Relaxed surfaces of TaW2V2Si10 (C2)

Miller indices refer to the conventional cell with roughly a = 40.0 Å, b = 4.6 Å, c = 6.5 Å, beta = 90.0°. A slab's termination, or an adsorbate's site, needn't be the most stable one. Unless it was free, the lattice is the bulk crystal's, which may come from another functional.

A (110) slab (60 Si, 6 Ta, 12 V and 12 W atoms), relaxed in r2SCAN with the first 45 atoms held:
90
Lattice="6.4382 0 0 -0.0131 20.1536 0 0 0 23.9709" pbc="T T F"
Si 0.086 1.448 6.375
Si 4.225 10.99 6.474
Si 2.038 12.448 6.451
V 0.02 3.81 6.749
Ta 4.195 13.694 6.659
Si 2.074 15.217 6.739
Si 6.419 6.51 6.757
Si 4.243 16.363 6.906
Si 6.329 9.013 7.065
Si 2.213 0.273 7.164
Si 4.254 19.066 7.152
W 2.164 17.779 7.254
Si 2.188 2.948 7.547
W 6.415 11.656 7.54
W 4.333 1.571 7.631
Si 4.294 4.19 7.731
Si 0.037 14.288 7.683
Si 4.319 6.97 7.948
Ta 2.112 5.569 7.989
Si 6.347 16.96 8.024
Si 2.143 8.248 8.148
Ta 0.013 19.631 8.307
V 4.275 9.546 8.45
Si 2.142 10.782 8.529
Si 0.075 2.239 8.774
Si 4.245 12.083 8.786
W 2.188 13.548 8.919
Si 6.419 4.688 9.022
Si 4.313 14.948 8.996
Si 2.134 16.182 9.165
W 6.426 7.444 9.308
V 4.272 17.511 9.311
Si 2.163 18.849 9.53
Si -0.004 10.097 9.614
Si 4.249 20.121 9.677
V 2.153 1.32 9.768
Si 4.291 2.647 9.929
Si 0.008 12.711 9.913
Si 2.112 3.888 10.045
W 4.259 5.303 10.242
V -0.005 15.377 10.25
Si 2.13 6.712 10.449
Si 6.394 18.048 10.525
Si 4.257 7.999 10.576
V 2.12 9.281 10.68
Si 0.051 0.518 10.841
Si 4.246 10.574 10.836
Si 2.12 11.826 10.952
V 0.009 3.181 11.229
Ta 4.265 13.238 11.191
Si 2.104 14.647 11.359
Si 6.403 5.861 11.482
Si 4.319 15.88 11.536
W 2.152 17.26 11.647
Si 6.426 8.5 11.801
Si 4.302 18.573 11.761
Si 2.157 19.904 11.866
W 4.311 1.061 12.059
W 6.388 11.146 12.065
Si 2.125 2.397 12.29
Si 4.344 3.674 12.398
Si -0.008 13.835 12.414
Ta 2.158 5.045 12.566
Si 4.278 6.486 12.644
Si 2.155 7.761 12.743
Si 0.029 16.313 12.669
V 4.27 9.019 13.012
Ta 0.028 19.071 13.107
Si 2.125 10.4 13.261
W 2.191 13.001 13.324
Si 6.426 1.588 13.454
Si 4.308 11.559 13.512
Si 4.311 14.389 13.724
Si -0.001 4.272 13.791
V 4.347 16.983 13.802
W 0.006 6.943 13.868
Si 2.219 15.608 13.875
V 2.21 0.794 14.172
Si 2.273 18.291 14.164
Si 6.398 9.606 14.336
Si 4.279 19.712 14.286
Si 4.275 2.195 14.522
W 4.15 4.837 14.63
Si 0.117 12.204 14.551
Si 2.116 3.309 14.677
V 0.067 14.766 14.679
Si 2.143 6.264 15.022
V 2.207 8.731 15.015
Si 0.1 17.123 15.002
Si 4.285 7.498 15.141

A (110) slab with H added as an adsorbate (1 H, 60 Si, 6 Ta, 12 V and 12 W atoms), relaxed in r2SCAN with the first 45 atoms held:
91
Lattice="6.4382 0 0 -0.0131 20.1536 0 0 0 23.9709" pbc="T T F"
Si 4.282 7.493 6.35
Si 2.142 6.243 6.473
V 2.196 8.71 6.455
Si 0.084 17.122 6.477
Si 2.111 3.314 6.832
W 4.154 4.83 6.85
V 0.058 14.763 6.797
Si 4.265 2.194 6.935
Si 0.121 12.202 6.937
Si 6.408 9.594 7.153
Si 4.253 19.69 7.187
V 2.198 0.795 7.31
Si 2.248 18.286 7.323
W 0.007 6.938 7.621
Si 2.206 15.604 7.62
Si 6.434 4.273 7.707
V 4.327 16.986 7.686
Si 4.307 14.391 7.773
Si 6.426 1.594 8.031
Si 4.327 11.568 8.016
Si 2.151 10.389 8.21
W 2.194 12.998 8.16
Ta 0.002 19.069 8.379
V 4.287 9.012 8.482
Si 2.161 7.759 8.732
Si 4.28 6.472 8.841
Si 0.001 16.318 8.806
Ta 2.148 5.042 8.94
Si 4.318 3.663 9.074
Si 0.007 13.871 9.063
Si 2.124 2.384 9.219
W 4.309 1.057 9.379
W -0.001 11.123 9.413
Si 2.14 19.913 9.606
Si 6.429 8.47 9.718
W 2.117 17.238 9.837
Si 4.272 18.553 9.763
Si 6.418 5.857 10.023
Si 4.301 15.909 9.984
Si 2.107 14.631 10.134
V 6.431 3.184 10.302
Ta 4.277 13.258 10.317
Si 2.139 11.841 10.536
Si 0.032 0.52 10.643
Si 4.26 10.57 10.68
V 2.118 9.279 10.788
Si 4.242 7.983 10.93
Si 6.413 18.05 10.968
Si 2.111 6.73 11.051
W 4.227 5.32 11.229
V -0.007 15.367 11.29
Si 2.091 3.914 11.481
Si 4.293 2.689 11.592
Si 0.008 12.697 11.588
V 2.164 1.298 11.717
Si 4.283 20.133 11.838
Si 0.002 10.08 11.894
Si 2.191 18.84 11.929
V 4.289 17.499 12.146
W 6.419 7.462 12.158
Si 2.145 16.158 12.322
Si 6.353 4.715 12.443
Si 4.337 14.922 12.521
W 2.195 13.538 12.564
Si 0.078 2.244 12.692
Si 4.256 12.081 12.693
Si 2.159 10.795 12.937
V 4.28 9.544 13.028
Ta 0.048 19.63 13.172
Si 2.14 8.255 13.338
Si 4.22 6.93 13.493
Si 6.361 16.958 13.455
Ta 2 5.488 13.613
Si 2.188 2.843 13.835
Si 4.283 4.19 13.833
Si 0.053 14.283 13.822
W 4.375 1.567 13.872
W 6.422 11.645 13.951
W 2.182 17.777 14.22
Si 2.245 0.262 14.34
Si 4.284 19.05 14.321
Si 6.42 9.054 14.404
Si 4.259 16.364 14.581
V 0.132 3.877 14.717
Si 6.197 6.653 14.735
Si 2.091 15.213 14.749
Ta 4.208 13.686 14.837
Si 4.226 10.979 15.009
Si 2.051 12.439 15.033
Si 0.14 1.468 15.122
H 1.638 4.746 15.346

A (110) slab with H added as an adsorbate (1 H, 60 Si, 6 Ta, 12 V and 12 W atoms), relaxed in r2SCAN with the first 45 atoms held:
91
Lattice="6.4382 0 0 -0.0131 20.1536 0 0 0 23.9709" pbc="T T F"
Si 4.282 7.493 6.35
Si 2.142 6.243 6.473
V 2.196 8.71 6.455
Si 0.084 17.122 6.477
Si 2.111 3.314 6.832
W 4.154 4.83 6.85
V 0.058 14.763 6.797
Si 4.265 2.194 6.935
Si 0.121 12.202 6.937
Si 6.408 9.594 7.153
Si 4.253 19.69 7.187
V 2.198 0.795 7.31
Si 2.248 18.286 7.323
W 0.007 6.938 7.621
Si 2.206 15.604 7.62
Si 6.434 4.273 7.707
V 4.327 16.986 7.686
Si 4.307 14.391 7.773
Si 6.426 1.594 8.031
Si 4.327 11.568 8.016
Si 2.151 10.389 8.21
W 2.194 12.998 8.16
Ta 0.002 19.069 8.379
V 4.287 9.012 8.482
Si 2.161 7.759 8.732
Si 4.28 6.472 8.841
Si 0.001 16.318 8.806
Ta 2.148 5.042 8.94
Si 4.318 3.663 9.074
Si 0.007 13.871 9.063
Si 2.124 2.384 9.219
W 4.309 1.057 9.379
W -0.001 11.123 9.413
Si 2.14 19.913 9.606
Si 6.429 8.47 9.718
W 2.117 17.238 9.837
Si 4.272 18.553 9.763
Si 6.418 5.857 10.023
Si 4.301 15.909 9.984
Si 2.107 14.631 10.134
V 6.431 3.184 10.302
Ta 4.277 13.258 10.317
Si 2.139 11.841 10.536
Si 0.032 0.52 10.643
Si 4.26 10.57 10.68
V 2.097 9.284 10.786
Si 4.244 7.99 10.945
Si 2.133 6.724 11.048
Si 6.41 18.049 10.969
W 4.235 5.313 11.218
V -0.008 15.368 11.288
Si 2.1 3.892 11.481
Si 4.297 2.68 11.577
Si 0.002 12.69 11.6
V 2.159 1.302 11.734
Si 4.278 20.137 11.838
Si -0.003 10.079 11.909
Si 2.186 18.843 11.934
V 4.282 17.495 12.142
W 6.432 7.45 12.15
Si 2.135 16.155 12.329
Si 6.378 4.747 12.468
Si 4.332 14.933 12.51
W 2.196 13.538 12.592
Si 0.083 2.263 12.703
Si 4.237 12.058 12.676
V 4.244 9.565 12.995
Si 2.13 10.778 12.996
Ta 0.036 19.636 13.175
Si 2.14 8.245 13.331
Si 6.354 16.958 13.449
Ta 2.127 5.587 13.495
Si 4.324 7.054 13.575
Si 4.295 4.21 13.769
Si 0.036 14.277 13.816
W 4.342 1.587 13.86
Si 2.196 2.961 13.955
W 6.366 11.634 13.964
W 2.171 17.778 14.221
Si 2.232 0.27 14.319
Si 4.273 19.052 14.321
Si 6.185 8.998 14.423
Si 4.241 16.361 14.564
V 0.026 3.829 14.731
Si 0.001 6.522 14.723
Ta 4.175 13.681 14.81
Si 2.07 15.21 14.771
Si 0.096 1.462 15.097
Si 4.198 10.941 15.143
Si 2.012 12.411 15.054
H 3.954 10.32 16.481

A (110) slab with H added as an adsorbate (1 H, 60 Si, 6 Ta, 12 V and 12 W atoms), relaxed in r2SCAN with the first 45 atoms held:
91
Lattice="6.4382 0 0 -0.0131 20.1536 0 0 0 23.9709" pbc="T T F"
Si 0.086 1.448 6.375
Si 4.225 10.99 6.474
Si 2.038 12.448 6.451
V 0.02 3.81 6.749
Ta 4.195 13.694 6.659
Si 2.074 15.217 6.739
Si 6.419 6.51 6.757
Si 4.243 16.363 6.906
Si 6.329 9.013 7.065
Si 2.213 0.273 7.164
Si 4.254 19.066 7.152
W 2.164 17.779 7.254
Si 2.188 2.948 7.547
W 6.415 11.656 7.54
W 4.333 1.571 7.631
Si 4.294 4.19 7.731
Si 0.037 14.288 7.683
Si 4.319 6.97 7.948
Ta 2.112 5.569 7.989
Si 6.347 16.96 8.024
Si 2.143 8.248 8.148
Ta 0.013 19.631 8.307
V 4.275 9.546 8.45
Si 2.142 10.782 8.529
Si 0.075 2.239 8.774
Si 4.245 12.083 8.786
W 2.188 13.548 8.919
Si 6.419 4.688 9.022
Si 4.313 14.948 8.996
Si 2.134 16.182 9.165
W 6.426 7.444 9.308
V 4.272 17.511 9.311
Si 2.163 18.849 9.53
Si -0.004 10.097 9.614
Si 4.249 20.121 9.677
V 2.153 1.32 9.768
Si 4.291 2.647 9.929
Si 0.008 12.711 9.913
Si 2.112 3.888 10.045
W 4.259 5.303 10.242
V -0.005 15.377 10.25
Si 2.13 6.712 10.449
Si 6.394 18.048 10.525
Si 4.257 7.999 10.576
V 2.12 9.281 10.68
Si 0.051 0.518 10.841
Si 4.247 10.574 10.831
Si 2.119 11.827 10.95
V 0.006 3.181 11.232
Ta 4.263 13.239 11.187
Si 2.103 14.645 11.36
Si 6.411 5.866 11.474
Si 4.316 15.879 11.531
W 2.152 17.261 11.647
Si 6.43 8.501 11.798
Si 4.3 18.572 11.763
Si 2.157 19.904 11.867
W 4.31 1.062 12.058
W 6.389 11.141 12.064
Si 2.123 2.396 12.285
Si 4.34 3.677 12.404
Si 6.429 13.834 12.411
Ta 2.145 5.045 12.557
Si 4.281 6.463 12.605
Si 2.154 7.758 12.749
Si 0.025 16.313 12.667
V 4.281 9.014 12.981
Ta 0.027 19.071 13.109
Si 2.132 10.381 13.244
W 2.183 12.992 13.325
Si 6.425 1.588 13.45
Si 4.304 11.565 13.494
Si 4.303 14.385 13.719
Si -0.002 4.275 13.799
V 4.337 16.979 13.8
W -0.002 6.958 13.879
Si 2.212 15.603 13.877
V 2.213 0.799 14.172
Si 2.269 18.289 14.165
Si 6.374 9.629 14.335
Si 4.274 19.701 14.282
Si 4.28 2.196 14.519
W 4.153 4.842 14.637
Si 0.105 12.186 14.556
Si 2.119 3.31 14.668
V 0.061 14.758 14.678
Si 2.111 6.212 15.009
Si 4.23 7.485 15.02
V 2.18 8.718 15.044
Si 0.087 17.118 14.994
H 3.548 8.369 16.25

A (110) slab with S added as an adsorbate (1 S, 60 Si, 6 Ta, 12 V and 12 W atoms), relaxed in r2SCAN with the first 45 atoms held:
91
Lattice="6.4382 0 0 -0.0131 20.1536 0 0 0 23.9709" pbc="T T F"
Si 4.282 7.493 6.35
Si 2.142 6.243 6.473
V 2.196 8.71 6.455
Si 0.084 17.122 6.477
Si 2.111 3.314 6.832
W 4.154 4.83 6.85
V 0.058 14.763 6.797
Si 4.265 2.194 6.935
Si 0.121 12.202 6.937
Si 6.408 9.594 7.153
Si 4.253 19.69 7.187
V 2.198 0.795 7.31
Si 2.248 18.286 7.323
W 0.007 6.938 7.621
Si 2.206 15.604 7.62
Si 6.434 4.273 7.707
V 4.327 16.986 7.686
Si 4.307 14.391 7.773
Si 6.426 1.594 8.031
Si 4.327 11.568 8.016
Si 2.151 10.389 8.21
W 2.194 12.998 8.16
Ta 0.002 19.069 8.379
V 4.287 9.012 8.482
Si 2.161 7.759 8.732
Si 4.28 6.472 8.841
Si 0.001 16.318 8.806
Ta 2.148 5.042 8.94
Si 4.318 3.663 9.074
Si 0.007 13.871 9.063
Si 2.124 2.384 9.219
W 4.309 1.057 9.379
W -0.001 11.123 9.413
Si 2.14 19.913 9.606
Si 6.429 8.47 9.718
W 2.117 17.238 9.837
Si 4.272 18.553 9.763
Si 6.418 5.857 10.023
Si 4.301 15.909 9.984
Si 2.107 14.631 10.134
V 6.431 3.184 10.302
Ta 4.277 13.258 10.317
Si 2.139 11.841 10.536
Si 0.032 0.52 10.643
Si 4.26 10.57 10.68
V 2.126 9.276 10.8
Si 4.263 7.981 10.938
Si 2.109 6.725 11.048
Si 6.411 18.048 10.959
W 4.226 5.322 11.238
V -0.006 15.372 11.285
Si 2.083 3.909 11.496
Si 4.282 2.68 11.574
Si 0.015 12.713 11.574
V 2.155 1.299 11.718
Si 4.271 20.126 11.827
Si 0.016 10.094 11.886
Si 2.184 18.839 11.928
V 4.286 17.496 12.137
W 0.011 7.46 12.215
Si 2.147 16.159 12.316
Si 6.322 4.686 12.485
Si 4.339 14.93 12.516
W 2.2 13.543 12.558
Si 0.046 2.211 12.694
Si 4.275 12.103 12.688
Si 2.187 10.825 12.923
V 4.322 9.563 13.044
Ta 0.027 19.606 13.161
Si 2.185 8.302 13.317
Si 6.357 16.953 13.443
Si 4.175 6.908 13.511
Ta 1.976 5.531 13.59
Si 2.138 2.867 13.841
Si 4.231 4.164 13.806
Si 0.063 14.317 13.814
W 4.319 1.553 13.857
W 0.006 11.69 13.945
W 2.174 17.774 14.215
Si 2.205 0.246 14.342
Si 4.263 19.053 14.311
Si 0.19 9.239 14.411
Si 4.257 16.375 14.578
V 0.013 3.721 14.729
Si 2.099 15.223 14.749
Ta 4.225 13.709 14.835
Si 6.008 7.103 14.852
Si 4.25 11.017 15.012
Si 2.068 12.477 15.037
Si 0.044 1.363 15.124
S 0.847 5.61 15.847

A (110) slab with S added as an adsorbate (1 S, 60 Si, 6 Ta, 12 V and 12 W atoms), relaxed in r2SCAN with the first 45 atoms held:
91
Lattice="6.4382 0 0 -0.0131 20.1536 0 0 0 23.9709" pbc="T T F"
Si 4.282 7.493 6.35
Si 2.142 6.243 6.473
V 2.196 8.71 6.455
Si 0.084 17.122 6.477
Si 2.111 3.314 6.832
W 4.154 4.83 6.85
V 0.058 14.763 6.797
Si 4.265 2.194 6.935
Si 0.121 12.202 6.937
Si 6.408 9.594 7.153
Si 4.253 19.69 7.187
V 2.198 0.795 7.31
Si 2.248 18.286 7.323
W 0.007 6.938 7.621
Si 2.206 15.604 7.62
Si 6.434 4.273 7.707
V 4.327 16.986 7.686
Si 4.307 14.391 7.773
Si 6.426 1.594 8.031
Si 4.327 11.568 8.016
Si 2.151 10.389 8.21
W 2.194 12.998 8.16
Ta 0.002 19.069 8.379
V 4.287 9.012 8.482
Si 2.161 7.759 8.732
Si 4.28 6.472 8.841
Si 0.001 16.318 8.806
Ta 2.148 5.042 8.94
Si 4.318 3.663 9.074
Si 0.007 13.871 9.063
Si 2.124 2.384 9.219
W 4.309 1.057 9.379
W -0.001 11.123 9.413
Si 2.14 19.913 9.606
Si 6.429 8.47 9.718
W 2.117 17.238 9.837
Si 4.272 18.553 9.763
Si 6.418 5.857 10.023
Si 4.301 15.909 9.984
Si 2.107 14.631 10.134
V 6.431 3.184 10.302
Ta 4.277 13.258 10.317
Si 2.139 11.841 10.536
Si 0.032 0.52 10.643
Si 4.26 10.57 10.68
V 2.111 9.283 10.785
Si 4.244 7.98 10.937
Si 6.412 18.05 10.967
Si 2.124 6.726 11.054
W 4.233 5.315 11.219
V -0.006 15.366 11.292
Si 2.096 3.89 11.486
Si 4.294 2.677 11.575
Si -0.001 12.69 11.588
V 2.157 1.3 11.734
Si 4.279 20.136 11.837
Si 6.428 10.073 11.895
Si 2.189 18.841 11.936
V 4.289 17.492 12.141
W 6.425 7.455 12.163
Si 2.143 16.165 12.324
Si 6.364 4.732 12.464
Si 4.32 14.932 12.503
W 2.183 13.531 12.57
Si 0.078 2.253 12.704
Si 4.26 12.083 12.731
Si 2.132 10.797 12.887
V 4.272 9.549 13.044
Ta 0.038 19.629 13.175
Si 2.148 8.245 13.347
Ta 2.091 5.567 13.503
Si 4.3 6.959 13.524
Si 6.355 16.957 13.467
Si 4.275 4.198 13.767
Si 0.044 14.333 13.763
W 4.336 1.585 13.859
Si 2.182 2.946 13.961
W -0.005 11.645 13.986
W 2.18 17.778 14.227
Si 2.229 0.266 14.326
Si 4.275 19.061 14.321
Si 6.356 8.982 14.397
Si 4.247 16.366 14.565
V 0.012 3.821 14.726
Si 6.399 6.514 14.735
Si 2.093 15.208 14.751
Ta 4.232 13.688 14.861
Si 2.07 12.468 15.011
Si 0.087 1.448 15.101
Si 3.994 10.855 15.055
S 5.395 11.929 16.292

A (110) slab (60 Si, 6 Ta, 12 V and 12 W atoms), relaxed in r2SCAN with the first 45 atoms held:
90
Lattice="6.4382 0 0 -0.0131 20.1536 0 0 0 23.9709" pbc="T T F"
Si 4.282 7.493 6.35
Si 2.142 6.243 6.473
V 2.196 8.71 6.455
Si 0.084 17.122 6.477
Si 2.111 3.314 6.832
W 4.154 4.83 6.85
V 0.058 14.763 6.797
Si 4.265 2.194 6.935
Si 0.121 12.202 6.937
Si 6.408 9.594 7.153
Si 4.253 19.69 7.187
V 2.198 0.795 7.31
Si 2.248 18.286 7.323
W 0.007 6.938 7.621
Si 2.206 15.604 7.62
Si 6.434 4.273 7.707
V 4.327 16.986 7.686
Si 4.307 14.391 7.773
Si 6.426 1.594 8.031
Si 4.327 11.568 8.016
Si 2.151 10.389 8.21
W 2.194 12.998 8.16
Ta 0.002 19.069 8.379
V 4.287 9.012 8.482
Si 2.161 7.759 8.732
Si 4.28 6.472 8.841
Si 0.001 16.318 8.806
Ta 2.148 5.042 8.94
Si 4.318 3.663 9.074
Si 0.007 13.871 9.063
Si 2.124 2.384 9.219
W 4.309 1.057 9.379
W -0.001 11.123 9.413
Si 2.14 19.913 9.606
Si 6.429 8.47 9.718
W 2.117 17.238 9.837
Si 4.272 18.553 9.763
Si 6.418 5.857 10.023
Si 4.301 15.909 9.984
Si 2.107 14.631 10.134
V 6.431 3.184 10.302
Ta 4.277 13.258 10.317
Si 2.139 11.841 10.536
Si 0.032 0.52 10.643
Si 4.26 10.57 10.68
V 2.108 9.284 10.784
Si 4.244 7.988 10.937
Si 6.411 18.049 10.967
Si 2.128 6.729 11.052
W 4.232 5.316 11.22
V -0.009 15.368 11.29
Si 2.096 3.889 11.484
Si 4.295 2.678 11.576
Si 0.003 12.691 11.591
V 2.157 1.299 11.733
Si 4.279 20.137 11.838
Si -0.002 10.074 11.905
Si 2.188 18.842 11.932
V 4.286 17.497 12.144
W 6.424 7.451 12.154
Si 2.142 16.157 12.323
Si 6.366 4.734 12.466
Si 4.334 14.922 12.521
W 2.189 13.541 12.566
Si 0.08 2.255 12.703
Si 4.244 12.078 12.698
Si 2.142 10.787 12.943
V 4.261 9.543 13.035
Ta 0.039 19.63 13.175
Si 2.131 8.244 13.339
Ta 2.1 5.573 13.501
Si 4.307 6.981 13.531
Si 6.358 16.957 13.455
Si 4.278 4.2 13.768
Si 0.045 14.279 13.822
W 4.338 1.588 13.861
Si 2.183 2.952 13.958
W 6.416 11.647 13.951
W 2.179 17.778 14.218
Si 2.231 0.269 14.319
Si 4.276 19.057 14.322
Si 6.305 9.012 14.425
Si 4.254 16.365 14.574
V 0.01 3.82 14.729
Si 6.41 6.521 14.721
Si 2.085 15.216 14.749
Ta 4.198 13.687 14.838
Si 4.227 10.986 15.011
Si 2.04 12.442 15.034
Si 0.093 1.45 15.099

A (100) slab (60 Si, 6 Ta, 12 V and 12 W atoms), relaxed in r2SCAN with the first 46 atoms held:
90
Lattice="6.4382 0 0 0 9.2428 0 0 0 34.9161" pbc="T T F"
Si 4.342 3.324 6.222
Si 4.342 7.946 6.222
V 6.307 4.549 7.061
V 6.307 9.17 7.061
Si 4.194 1.17 7.359
Si 2.15 3.631 7.359
Si 4.194 5.791 7.359
Si 2.15 8.253 7.359
Si 0.033 2.268 7.974
Si 0.033 6.889 7.974
W 2.148 1.139 8.911
Ta 4.271 3.494 8.879
W 2.148 5.761 8.911
Ta 4.271 8.115 8.879
Si 6.426 0.018 9.598
Si 6.426 4.64 9.598
Si 4.269 1.106 10.293
Si 2.113 3.522 10.305
Si 4.269 5.727 10.293
Si 2.113 8.143 10.305
W 6.411 2.323 10.889
W 6.411 6.945 10.889
Si 2.142 1.127 11.586
Si 4.234 3.519 11.584
Si 2.142 5.748 11.586
Si 4.234 8.14 11.584
Si 6.408 0.012 12.189
Si 6.408 4.634 12.189
V 4.279 1.171 12.872
V 2.094 3.482 12.876
V 4.279 5.792 12.872
V 2.094 8.103 12.876
Si 6.403 2.323 13.56
Si 6.403 6.944 13.56
Si 2.139 1.208 14.165
Si 4.231 3.438 14.162
Si 2.139 5.83 14.165
Si 4.231 8.059 14.162
W 6.4 0.013 14.859
W 6.4 4.634 14.859
Si 4.26 1.211 15.444
Si 4.26 5.832 15.444
Si 2.104 3.417 15.455
Si 2.104 8.038 15.455
Si 6.391 2.326 16.191
Si 6.391 6.947 16.191
Ta 2.123 1.159 16.878
W 4.231 3.457 16.88
Ta 2.123 5.78 16.878
W 4.231 8.079 16.88
Si 6.391 4.604 17.631
Si 6.391 9.225 17.631
Si 4.29 1.129 18.271
Si 2.087 3.496 18.308
Si 4.29 5.75 18.271
Si 2.087 8.117 18.308
V 6.403 2.296 18.877
V 6.403 6.917 18.877
Si 2.093 1.134 19.556
Si 4.267 3.465 19.558
Si 2.093 5.755 19.556
Si 4.267 8.086 19.558
Si 0.005 4.582 20.148
Si 0.005 9.203 20.148
W 4.282 1.139 20.88
V 2.126 3.474 20.873
W 4.282 5.76 20.88
V 2.126 8.095 20.873
Si 0.004 2.329 21.595
Si 0.004 6.95 21.595
Si 2.155 1.209 22.235
Si 2.155 5.831 22.235
Si 4.224 3.414 22.254
Si 4.224 8.035 22.254
Ta 6.406 0.025 22.88
Ta 6.406 4.647 22.88
Si 2.113 3.39 23.498
Si 2.113 8.011 23.498
Si 4.312 1.238 23.764
Si 4.312 5.86 23.764
Si 6.383 2.361 24.297
Si 6.383 6.982 24.297
W 2.058 1.095 24.815
V 4.236 3.56 24.804
W 2.058 5.717 24.815
V 4.236 8.181 24.804
Si 6.347 4.574 25.629
Si 6.347 9.195 25.629
Si 2.121 3.361 26.027
Si 2.121 7.982 26.027

A (100) slab with H added as an adsorbate (1 H, 60 Si, 6 Ta, 12 V and 12 W atoms), relaxed in r2SCAN with the first 46 atoms held:
91
Lattice="6.4382 0 0 0 9.2428 0 0 0 34.9161" pbc="T T F"
Si 4.342 3.324 6.222
Si 4.342 7.946 6.222
V 6.307 4.549 7.061
V 6.307 9.17 7.061
Si 4.194 1.17 7.359
Si 2.15 3.631 7.359
Si 4.194 5.791 7.359
Si 2.15 8.253 7.359
Si 0.033 2.268 7.974
Si 0.033 6.889 7.974
W 2.148 1.139 8.911
Ta 4.271 3.494 8.879
W 2.148 5.761 8.911
Ta 4.271 8.115 8.879
Si 6.426 0.018 9.598
Si 6.426 4.64 9.598
Si 4.269 1.106 10.293
Si 2.113 3.522 10.305
Si 4.269 5.727 10.293
Si 2.113 8.143 10.305
W 6.411 2.323 10.889
W 6.411 6.945 10.889
Si 2.142 1.127 11.586
Si 4.234 3.519 11.584
Si 2.142 5.748 11.586
Si 4.234 8.14 11.584
Si 6.408 0.012 12.189
Si 6.408 4.634 12.189
V 4.279 1.171 12.872
V 2.094 3.482 12.876
V 4.279 5.792 12.872
V 2.094 8.103 12.876
Si 6.403 2.323 13.56
Si 6.403 6.944 13.56
Si 2.139 1.208 14.165
Si 4.231 3.438 14.162
Si 2.139 5.83 14.165
Si 4.231 8.059 14.162
W 6.4 0.013 14.859
W 6.4 4.634 14.859
Si 4.26 1.211 15.444
Si 4.26 5.832 15.444
Si 2.104 3.417 15.455
Si 2.104 8.038 15.455
Si 6.391 2.326 16.191
Si 6.391 6.947 16.191
Ta 2.122 1.157 16.877
W 4.231 3.457 16.881
Ta 2.122 5.779 16.878
W 4.231 8.079 16.88
Si 6.39 4.603 17.632
Si 6.39 9.225 17.632
Si 4.29 1.129 18.27
Si 2.086 3.496 18.308
Si 4.289 5.75 18.269
Si 2.085 8.115 18.306
V 6.405 2.295 18.876
V 6.402 6.914 18.878
Si 2.093 1.129 19.556
Si 4.267 3.463 19.558
Si 2.094 5.756 19.558
Si 4.266 8.086 19.557
Si 0.007 4.58 20.146
Si 0.005 9.202 20.145
W 4.281 1.137 20.879
V 2.128 3.477 20.878
W 4.283 5.757 20.88
V 2.123 8.093 20.876
Si 0.003 2.328 21.588
Si 0.003 6.948 21.597
Si 2.158 1.206 22.235
Si 4.228 3.41 22.249
Si 2.156 5.823 22.237
Si 4.227 8.031 22.244
Ta 6.411 0.025 22.874
Ta 6.402 4.642 22.876
Si 2.112 3.387 23.487
Si 2.116 8.007 23.48
Si 4.314 1.23 23.762
Si 4.315 5.862 23.763
Si 6.386 2.354 24.29
Si 6.39 6.984 24.303
W 2.063 1.082 24.824
V 4.235 3.557 24.805
W 2.07 5.734 24.82
V 4.208 8.161 24.807
Si 6.346 4.579 25.619
Si 6.326 9.188 25.609
Si 2.113 3.36 26.001
Si 2.097 7.981 26.176
H 1.899 8 27.662

A (100) slab with H added as an adsorbate (1 H, 60 Si, 6 Ta, 12 V and 12 W atoms), relaxed in r2SCAN with the first 46 atoms held:
91
Lattice="6.4382 0 0 0 9.2428 0 0 0 34.9161" pbc="T T F"
Si 2.117 3.356 6.401
Si 2.117 7.978 6.401
Si 6.347 4.568 6.796
Si 6.347 9.19 6.796
W 2.055 1.09 7.614
V 4.233 3.559 7.62
W 2.055 5.711 7.614
V 4.233 8.181 7.62
Si 6.379 2.357 8.134
Si 6.379 6.979 8.134
Si 4.303 1.238 8.675
Si 4.303 5.859 8.675
Si 2.116 3.385 8.929
Si 2.116 8.006 8.929
Ta 6.405 0.024 9.543
Ta 6.405 4.645 9.543
Si 2.127 1.212 10.216
Si 4.236 3.41 10.172
Si 2.127 5.834 10.216
Si 4.236 8.032 10.172
Si 0.005 2.33 10.853
Si 0.005 6.952 10.853
W 4.283 1.136 11.531
V 2.127 3.474 11.526
W 4.283 5.757 11.531
V 2.127 8.096 11.526
Si 0.005 4.585 12.273
Si 0.005 9.207 12.273
Si 2.098 1.129 12.868
Si 4.265 3.467 12.863
Si 2.098 5.75 12.868
Si 4.265 8.089 12.863
V 6.404 2.296 13.539
V 6.404 6.918 13.539
Si 2.086 3.494 14.109
Si 2.086 8.115 14.109
Si 4.292 1.131 14.155
Si 4.292 5.753 14.155
Si 6.392 4.602 14.787
Si 6.392 9.224 14.787
Ta 2.122 1.156 15.54
W 4.233 3.46 15.537
Ta 2.122 5.778 15.54
W 4.233 8.081 15.537
Si 6.391 2.326 16.225
Si 6.391 6.947 16.225
Si 4.259 1.211 16.973
Si 2.105 3.416 16.966
Si 4.259 5.835 16.972
Si 2.106 8.035 16.965
W 6.402 0.016 17.559
W 6.397 4.636 17.561
Si 2.14 1.208 18.26
Si 4.232 3.434 18.256
Si 2.142 5.825 18.256
Si 4.233 8.06 18.252
Si 6.409 2.328 18.866
Si 6.409 6.948 18.86
V 4.277 1.175 19.541
V 2.107 3.47 19.544
V 4.275 5.795 19.539
V 2.11 8.098 19.542
Si 6.415 0.02 20.209
Si 6.409 4.627 20.221
Si 4.227 8.164 20.841
Si 2.155 1.111 20.871
Si 4.222 3.536 20.852
Si 2.158 5.732 20.859
W 6.403 6.955 21.45
W 6.401 2.33 21.527
Si 4.292 1.102 22.158
Si 2.1 3.5 22.183
Si 4.293 5.756 22.157
Si 2.127 8.077 22.201
Si 6.42 4.704 22.816
Si 0.02 9.225 22.778
W 2.15 1.11 23.528
W 2.138 5.76 23.514
Ta 4.292 3.52 23.571
Ta 4.346 8.114 23.582
Si 0.031 2.221 24.402
Si 0.156 6.797 24.897
Si 2.174 8.212 25.045
Si 4.188 1.177 25.085
Si 2.09 3.624 25.058
Si 4.082 5.76 25.132
V 6.258 9.14 25.317
V 6.15 4.503 25.379
Si 4.313 7.938 26.239
Si 4.177 3.285 26.255
H 0.334 5.886 26.289
